Relaxed surfaces of MgZnSeS (P3m1)

Miller indices refer to the conventional cell with roughly a = 4.1 Å, c = 6.6 Å. A slab's termination, or an adsorbate's site, needn't be the most stable one. Unless it was free, the lattice is the bulk crystal's, which may come from another functional.

A (10-10) slab (4 Mg, 4 S, 4 Se and 4 Zn atoms), relaxed in r2SCAN with the first 8 atoms held:
16
Lattice="4.0172 0 0 0 6.5249 0 0 0 25.9166" pbc="T T F"
Se 2.009 3.93 10.639
Mg 2.009 6.523 10.639
S 0 0.756 11.799
Zn 0 3.095 11.799
Se 0 3.93 14.118
Mg 0 6.523 14.118
S 2.009 0.756 15.278
Zn 2.009 3.095 15.278
Se 0 3.756 6.996
Mg 0 6.141 7.611
Zn 2.009 3.157 8.245
S 2.009 0.732 8.306
Se 2.009 3.943 17.603
Mg 2.009 0.049 17.669
Zn 0 2.756 18.203
S 0 0.662 18.841

A (11-20) slab (7 Mg, 7 S, 7 Se and 7 Zn atoms), relaxed in r2SCAN:
28
Lattice="6.5249 0 0 0 6.9579 0 0 0 26.3715" pbc="T T F"
Se 3.869 0.119 6.996
S 0.772 4.559 7.083
Mg 6.276 6.644 7.526
Zn 2.891 5.017 7.638
Zn 3.151 1.141 9.083
Mg 0.065 3.457 9.104
S 0.789 1.125 9.168
Se 3.976 3.485 9.173
Se 3.972 0.01 11.156
S 0.799 4.622 11.158
Zn 3.143 4.639 11.194
Mg 0.048 6.948 11.202
S 0.816 1.162 13.186
Zn 3.158 1.153 13.186
Mg 0.056 3.483 13.186
Se 3.985 3.478 13.186
Se 3.972 0.01 15.216
S 0.799 4.622 15.214
Zn 3.143 4.639 15.177
Mg 0.048 6.948 15.169
S 0.789 1.125 17.204
Se 3.976 3.485 17.198
Zn 3.151 1.141 17.288
Mg 0.065 3.457 17.268
Zn 2.891 5.017 18.734
Mg 6.276 6.644 18.846
S 0.772 4.559 19.288
Se 3.869 0.119 19.376
